Relaxed surfaces of CuCrO4 (Pnma)

Miller indices refer to the conventional cell with roughly a = 8.9 Å, b = 6.6 Å, c = 5.0 Å. A slab's termination, or an adsorbate's site, needn't be the most stable one. Unless it was free, the lattice is the bulk crystal's, which may come from another functional.

A (011) slab (12 Cr, 12 Cu and 48 O atoms), relaxed in r2SCAN+rVV10:
72
Lattice="8.0981 0 0 0 8.8897 0 0 0 26.2069" pbc="T T F"
O 2.085 5.742 7.104
O 5.957 7.802 7.104
Cu 7.519 8.183 7.976
O 7.762 5.641 8.134
O 3.54 7.77 8.22
O 5.1 5.575 8.448
Cr 1.243 6.102 8.369
Cr 5.062 7.215 8.386
O 7.381 1.105 8.517
O 3.138 3.161 8.578
O 1.089 7.848 8.635
Cu 6.566 4.579 9.183
Cu 2.515 8.88 9.339
O 1.876 5.421 9.708
O 8.054 3.447 9.796
O 5.728 7.799 9.773
O 4.02 1.017 9.893
Cr 7.931 1.734 9.934
Cr 3.867 2.763 9.909
O 5.391 3.391 10.006
O 1.328 1.147 10.237
O 7.19 5.713 11.041
O 6.969 1.262 11.143
Cu 1.063 4.426 11.106
O 3.109 7.668 11.127
Cu 5.068 0.031 11.177
O 2.993 3.27 11.196
O 4.743 5.53 12.029
O 0.663 7.829 12.09
Cr 6.231 6.146 12.276
O 2.047 5.499 12.443
Cr 2.151 7.214 12.35
O 6.1 7.865 12.45
O 0.304 3.354 12.479
O 4.318 1.094 12.572
Cu 3.572 4.434 13.051
Cu 7.599 8.879 13.171
O 6.853 5.539 13.651
O 2.769 7.798 13.743
O 1.026 1.055 13.779
O 5.071 3.42 13.772
Cr 4.94 1.701 13.946
Cr 0.922 2.769 13.872
O 2.41 3.384 14.132
O 6.428 1.085 14.193
Cu 6.103 4.476 15.045
O 0.08 7.715 15.026
O 8.063 3.223 15.095
O 4.202 5.707 15.079
Cu 2.01 8.871 15.116
O 3.981 1.268 15.181
O 1.746 5.592 15.986
O 5.78 7.836 16.216
O 7.152 5.461 16.329
Cr 3.241 6.179 16.288
Cr 7.304 7.208 16.313
O 5.443 3.354 16.449
O 3.117 7.892 16.426
O 1.198 0.976 16.514
Cu 0.559 4.435 16.883
Cu 4.605 0.134 17.039
O 1.985 3.403 17.587
O 8.033 7.607 17.643
O 3.79 5.55 17.705
O 6.071 1.13 17.775
Cr 6.109 2.77 17.836
Cr 1.831 1.657 17.853
O 7.632 3.325 18.002
O 3.41 1.196 18.088
Cu 3.653 3.739 18.246
O 0.988 1.297 19.117
O 5.215 3.357 19.118

A (021) slab (16 Cr, 16 Cu and 64 O atoms), relaxed in r2SCAN+rVV10:
96
Lattice="8.8897 0 0 0 11.79 0 0 0 26.9407" pbc="T T F"
O 1.398 0.777 6.798
O 8.012 7.652 8.119
Cr 1.497 0.435 8.322
O 7.943 4.875 8.259
O 3.238 8.428 8.258
O 0.521 10.891 8.637
O 3.065 0.041 8.666
Cu 8.864 9.164 8.787
Cu 0.029 3.426 8.933
Cr 7.433 6.319 8.921
O 5.788 6.387 8.97
O 0.956 1.793 9.207
O 5.245 3.805 9.423
O 5.454 1.126 9.572
O 1.364 4.673 9.662
Cr 2.891 8.353 9.779
O 1.164 8.177 9.918
Cu 4.592 5.46 10.121
Cu 4.28 11.428 10.068
Cr 5.903 2.551 10.238
O 7.603 2.758 10.242
O 7.988 6.396 10.445
O 3.581 7.037 10.484
O 3.403 9.749 10.537
O 7.652 9.362 10.593
O 7.866 0.182 10.753
O 3.209 1.059 11.221
Cr 1.744 4.525 11.24
O 3.458 4.397 11.309
Cu 8.819 1.695 11.384
Cu 0.14 7.606 11.482
Cr 7.213 10.671 11.464
O 5.5 10.879 11.505
O 5.417 2.626 11.784
O 1.023 3.198 11.862
O 5.753 5.635 12.062
O 1.272 5.821 12.086
O 5.601 8.275 12.222
O 1.161 8.829 12.506
O 0.981 0.554 12.561
Cr 2.703 0.773 12.704
Cu 4.476 9.732 12.729
Cu 4.393 3.835 12.877
Cr 6.206 6.931 12.92
O 7.925 7.082 13.029
O 7.792 10.562 12.986
O 7.574 1.791 13.295
O 3.389 11.183 13.281
O 3.129 2.032 13.643
O 7.833 4.43 13.657
O 3.48 8.532 13.909
O 3.347 5.051 13.952
Cr 1.761 8.682 14.018
Cu 8.838 11.778 14.061
Cr 7.148 3.05 14.234
Cu 0.031 5.881 14.209
O 5.426 3.269 14.377
O 5.606 6.784 14.432
O 1.156 7.338 14.716
O 5.717 9.792 14.851
O 1.308 9.978 14.875
O 5.468 0.625 15.076
O 0.973 1.197 15.154
O 1.055 4.734 15.433
Cr 2.768 4.942 15.474
Cu 4.585 8.007 15.456
Cu 4.374 2.128 15.554
O 7.903 11.217 15.629
O 7.653 2.764 15.717
Cr 6.189 11.088 15.698
O 3.42 3.642 16.185
O 3.206 6.251 16.345
O 7.848 5.864 16.401
O 8.026 8.576 16.454
O 3.543 9.217 16.493
O 3.159 1.065 16.696
Cr 1.458 1.272 16.7
Cu 0.147 10.153 16.817
Cu 8.725 4.185 16.871
O 5.609 7.437 17.019
Cr 7.336 7.261 17.16
O 5.809 10.94 17.276
O 1.01 2.697 17.366
O 0.801 0.019 17.516
O 5.401 2.029 17.731
Cu 4.474 0.397 18.005
O 1.343 9.226 17.969
Cr 2.988 9.294 18.017
Cu 4.42 6.449 18.15
O 7.511 3.781 18.272
O 4.967 4.722 18.299
Cr 5.942 3.388 18.615
O 7.682 7.185 18.68
O 3.499 10.737 18.679
O 3.567 7.961 18.818
O 5.842 3.047 20.14

A (110) slab (8 Cr, 8 Cu and 32 O atoms), relaxed in r2SCAN+rVV10:
48
Lattice="4.9472 0 0 0 10.9604 0 0 0 25.5862" pbc="T T F"
O 0.956 9.616 7.079
O 3.818 10.897 8.018
O 3.984 2.776 8.423
O 4.441 5.505 8.416
Cr 0.332 10.233 8.375
Cu 2.891 1.366 8.92
O 1.288 0.441 9.037
Cu 4.899 7.108 9.148
Cr 4.656 4.048 9.236
O 1.274 3.761 9.497
O 0.194 8.925 9.534
O 1.709 6.553 9.671
O 3.951 4.226 10.705
O 2.774 1.814 10.848
O 3.877 7.143 11
O 3.332 10.132 11.08
Cr 2.287 6.802 11.172
Cu 2.343 3.606 11.454
Cu 4.895 9.126 11.482
Cr 2.578 0.417 11.825
O 1.526 8.08 11.839
O 1.014 0.039 12.04
O 2.018 5.421 12.159
O 0.8 2.912 12.315
O 3.273 0.693 13.271
O 4.492 9.144 13.427
O 3.488 3.566 13.547
O 3.999 6.486 13.747
Cr 0.105 3.188 13.762
Cu 4.816 -0.001 14.133
Cu 2.422 5.44 14.104
Cr 4.76 7.764 14.414
O 0.858 4.433 14.506
O 1.403 7.423 14.586
O 0.3 1.791 14.739
O 1.478 10.339 14.882
O 4.183 8.013 15.915
O 2.668 5.64 16.052
O 3.748 10.805 16.089
Cu 2.426 7.457 16.438
Cr 2.183 10.517 16.35
O 3.762 3.165 16.549
Cu 0.417 2.239 16.666
O 1.51 0.829 17.164
Cr 2.806 4.333 17.212
O 1.968 9.061 17.17
O 1.345 3.669 17.568
O 3.43 4.949 18.508

A (210) slab (12 Cr, 12 Cu and 48 O atoms), relaxed in r2SCAN+rVV10:
72
Lattice="4.9472 0 0 0 15.6027 0 0 0 25.339" pbc="T T F"
O 4.836 8.173 7.116
O 2.457 0.267 7.157
O 0.494 2.116 8.132
O 3.904 5.823 8.055
Cu 4.804 9.748 8.116
O 1.755 10.055 8.213
O 3.447 13.668 8.173
Cr 4.814 7.122 8.405
Cr 2.551 15.04 8.476
O 1.419 6.695 8.779
Cu 2.441 5.028 8.993
O 4.063 11.192 9.044
O 0.949 14.663 9.021
O 3.356 3.367 9.117
Cu 4.947 12.996 9.076
Cr 4.921 2.9 9.377
Cr 2.439 10.802 9.49
O 3.325 0.326 9.637
O 0.871 4.252 9.647
O 4.141 7.996 9.657
O 1.587 12.14 9.788
Cu 4.846 15.584 10.746
O 0.248 1.883 10.785
O 2.326 9.762 10.812
Cu 2.668 7.777 10.85
O 3.011 5.891 10.959
O 4.413 13.703 11.038
O 1.011 7.49 11.715
O 1.553 15.262 11.657
O 3.467 3.462 12.009
O 4.087 11.266 12.079
Cr 2.777 4.911 12.309
Cr 4.735 12.745 12.383
O 3.858 0.488 12.64
Cu 0.093 2.643 12.577
O 1.193 4.671 12.628
O 3.667 8.399 12.711
O 1.384 12.582 12.699
Cu 2.566 10.427 12.762
Cr 2.261 0.325 12.956
Cr 0.303 8.16 13.03
O 1.613 1.804 13.26
O 0.994 9.608 13.329
O 3.484 5.581 13.624
O 4.027 13.411 13.682
O 1.94 14.97 14.301
O 0.537 7.18 14.38
O 4.8 3.308 14.527
Cu 0.194 5.293 14.489
O 2.722 11.187 14.554
Cu 2.373 13.089 14.593
O 4.061 0.93 15.551
O 1.667 5.074 15.682
O 3.344 8.819 15.692
O 0.851 12.744 15.702
Cr 4.912 2.269 15.849
Cr 2.448 10.17 15.962
O 0.883 9.703 16.222
Cu 2.473 0.074 16.263
O 1.59 1.879 16.295
Cu 4.914 8.042 16.346
O 3.423 14.01 16.318
O 3.893 6.375 16.56
Cr 2.34 5.948 16.934
Cr 0.077 13.633 16.863
O 4.229 3.015 17.126
Cu 2.33 3.322 17.223
O 2.967 10.955 17.207
O 0.973 15.005 17.166
O 1.43 7.247 17.284
O 2.363 4.898 18.223
O 4.931 12.803 18.182

A (100) slab (16 Cr, 16 Cu and 64 O atoms), relaxed in r2SCAN+rVV10:
96
Lattice="6.4113 0 0 0 9.8945 0 0 0 32.0594" pbc="T T F"
O 2.575 3.586 7.979
O 0.629 8.533 7.979
Cu 2.957 1.757 8.105
Cu 0.247 6.705 8.105
O 0.094 4.68 8.183
O 3.111 9.627 8.183
O 1.092 1.253 8.262
O 4.792 2.073 8.339
O 2.112 6.2 8.262
O 4.823 7.02 8.339
Cr 1.633 4.697 8.716
Cr 1.571 9.644 8.716
Cr 4.833 2.308 9.986
Cr 4.783 7.255 9.986
O 4.821 3.899 10.356
O 1.637 4.527 10.418
O 4.795 8.846 10.355
O 1.568 9.474 10.418
O 3.459 1.611 10.597
O 6.176 1.612 10.609
O 3.44 6.56 10.609
O 6.157 6.558 10.597
Cu 3.189 0.021 11.575
Cu 6.403 0.014 11.58
Cu 0.016 4.968 11.575
Cu 3.213 4.962 11.58
O 0.289 3.426 12.644
O 2.916 8.374 12.644
O 4.805 0.403 12.655
O 2.938 3.419 12.652
O 4.812 5.35 12.655
O 0.267 8.366 12.652
O 1.607 1.134 12.781
O 1.598 6.081 12.781
Cr 1.61 2.69 13.249
Cr 1.595 7.637 13.249
Cr 4.808 0.206 14.365
Cr 4.809 5.153 14.365
O 4.811 3.593 14.805
O 4.805 8.54 14.805
O 3.473 0.924 14.967
O 6.145 0.921 14.965
O 1.605 2.865 14.966
O 3.472 5.868 14.965
O 6.144 5.871 14.967
O 1.601 7.812 14.966
Cu 0.001 2.473 16.028
Cu 3.207 2.474 16.032
Cu 3.204 7.42 16.028
Cu 6.41 7.422 16.032
O 4.811 2.082 17.093
O 0.268 4.023 17.092
O 2.94 4.026 17.094
O 4.806 7.03 17.093
O 0.266 8.973 17.095
O 2.938 8.971 17.092
O 1.606 1.355 17.254
O 1.6 6.302 17.254
Cr 1.602 4.741 17.694
Cr 1.604 9.689 17.694
Cr 4.816 2.257 18.81
Cr 4.802 7.204 18.81
O 4.813 3.813 19.279
O 4.804 8.761 19.279
O 3.495 1.521 19.416
O 6.144 1.529 19.407
O 1.6 4.544 19.404
O 3.473 6.476 19.407
O 6.123 6.468 19.415
O 1.607 9.492 19.404
Cu 3.198 4.933 20.48
Cu 6.396 4.927 20.484
Cu 0.008 9.88 20.48
Cu 3.222 9.874 20.484
O 0.254 3.336 21.462
O 2.971 3.335 21.451
O 0.235 8.282 21.451
O 2.953 8.283 21.462
O 4.843 0.42 21.641
O 4.775 5.368 21.642
O 1.616 1.048 21.704
O 1.59 5.996 21.704
Cr 1.629 2.639 22.074
Cr 1.578 7.587 22.074
Cr 4.84 0.25 23.343
Cr 4.778 5.197 23.343
O 1.588 2.874 23.721
O 1.619 7.821 23.721
O 4.299 3.694 23.798
O 5.319 8.642 23.797
O 3.301 0.267 23.876
O 6.317 5.214 23.877
Cu 6.164 3.19 23.954
Cu 3.454 8.137 23.954
O 5.782 1.361 24.08
O 3.836 6.309 24.08

A (021) slab (24 Cr, 24 Cu and 96 O atoms), relaxed in r2SCAN+rVV10 with the first 54 atoms held:
144
Lattice="8.8897 0 0 0 11.79 0 0 0 32.3212" pbc="T T F"
O 7.815 10.637 13.075
O 7.664 1.816 13.41
O 3.371 11.16 13.414
O 3.219 2.003 13.531
O 7.815 4.449 13.527
O 3.371 4.972 13.866
O 3.395 8.51 13.928
Cr 1.676 8.669 14.03
Cu 0 0 14.143
Cu 0 5.895 14.143
Cr 7.214 3.121 14.256
O 5.495 3.28 14.358
O 5.519 6.818 14.42
O 1.074 7.341 14.759
O 5.671 9.787 14.755
O 5.519 0.63 14.872
O 1.226 9.974 14.876
O 1.074 1.153 15.211
O 1.05 4.691 15.273
Cr 2.769 4.849 15.375
Cu 4.445 2.076 15.488
Cu 4.445 7.971 15.488
Cr 6.121 11.092 15.601
O 7.84 11.251 15.703
O 7.815 2.999 15.765
O 3.371 3.521 16.104
O 7.664 5.968 16.1
O 3.219 6.155 16.221
O 7.815 8.601 16.217
O 3.395 0.872 16.618
O 3.371 9.124 16.556
Cr 1.676 1.03 16.72
Cu 0 4.152 16.833
Cu 0 10.047 16.833
Cr 7.214 7.273 16.946
O 5.495 7.432 17.049
O 5.519 10.97 17.11
O 5.671 2.149 17.445
O 1.074 11.492 17.449
O 1.226 2.336 17.566
O 5.519 4.782 17.563
O 1.074 5.304 17.901
O 1.05 8.843 17.963
Cr 2.769 9.001 18.066
Cu 4.445 0.333 18.178
Cu 4.445 6.228 18.178
Cr 6.121 3.454 18.291
O 7.84 3.613 18.394
O 7.815 7.151 18.456
O 3.371 7.673 18.794
O 7.664 10.12 18.79
O 7.815 0.963 18.908
O 3.219 10.307 18.912
O 3.371 1.485 19.246
O 1.413 0.716 6.807
O 8.013 7.632 8.139
O 7.972 4.846 8.249
Cr 1.526 0.389 8.333
O 3.224 8.41 8.252
O 0.526 10.867 8.674
O 3.092 11.756 8.657
Cu 8.873 9.139 8.812
Cu 0.06 3.392 8.922
O 5.796 6.331 8.946
Cr 7.443 6.28 8.916
O 1.009 1.766 9.205
O 5.273 3.739 9.408
O 5.49 1.059 9.553
O 1.371 4.657 9.657
Cr 2.894 8.309 9.775
O 1.164 8.148 9.932
Cu 4.604 5.401 10.089
Cu 4.319 11.359 10.065
Cr 5.939 2.485 10.216
O 7.639 2.71 10.22
O 7.98 6.347 10.447
O 3.576 6.972 10.443
O 3.434 9.687 10.551
O 7.678 9.354 10.706
O 7.874 0.174 10.8
O 3.213 0.894 11.202
Cr 1.76 4.51 11.233
O 3.473 4.339 11.267
Cu 8.852 1.676 11.393
Cu 0.097 7.591 11.477
Cr 7.229 10.678 11.548
O 5.513 10.863 11.563
O 5.462 2.551 11.766
O 1.036 3.186 11.86
O 5.715 5.621 12.066
O 1.291 5.813 12.076
O 5.519 8.256 12.191
O 1.097 8.814 12.512
O 0.993 0.554 12.603
Cr 2.72 0.707 12.706
Cu 4.441 3.779 12.823
Cu 4.445 9.721 12.786
Cr 6.137 6.934 12.915
O 7.86 7.102 13.016
O 3.415 5.021 19.305
Cr 1.692 5.188 19.406
Cu 0.001 2.402 19.535
Cu 8.885 8.344 19.498
Cr 7.165 11.415 19.616
O 5.438 11.569 19.718
O 5.542 3.309 19.809
O 1.074 3.867 20.13
O 5.736 6.31 20.245
O 1.27 6.502 20.255
O 5.481 8.936 20.461
O 1.017 9.571 20.555
O 1.068 1.26 20.758
Cr 2.784 1.445 20.773
Cu 4.542 4.532 20.844
Cu 4.408 10.447 20.929
Cr 6.204 7.613 21.089
O 7.918 7.783 21.054
O 7.658 11.228 21.119
O 3.429 0.159 21.521
O 3.233 2.769 21.615
O 7.879 2.436 21.771
O 8.021 5.15 21.878
O 3.535 5.775 21.874
O 3.194 9.413 22.102
Cr 1.494 9.638 22.105
Cu 0.159 6.722 22.232
Cu 8.764 0.764 22.257
O 5.609 3.975 22.389
Cr 7.339 3.814 22.546
O 5.816 7.466 22.664
O 1.045 11.063 22.769
O 0.828 8.383 22.913
O 5.454 10.356 23.116
O 1.352 5.792 23.376
Cr 2.998 5.843 23.405
Cu 4.506 8.731 23.4
Cu 4.428 2.984 23.509
O 4.971 1.256 23.646
O 7.537 0.367 23.664
Cr 5.971 11.734 23.988
O 7.669 3.712 24.069
O 3.528 7.277 24.073
O 3.568 4.491 24.182
O 5.857 11.407 25.514
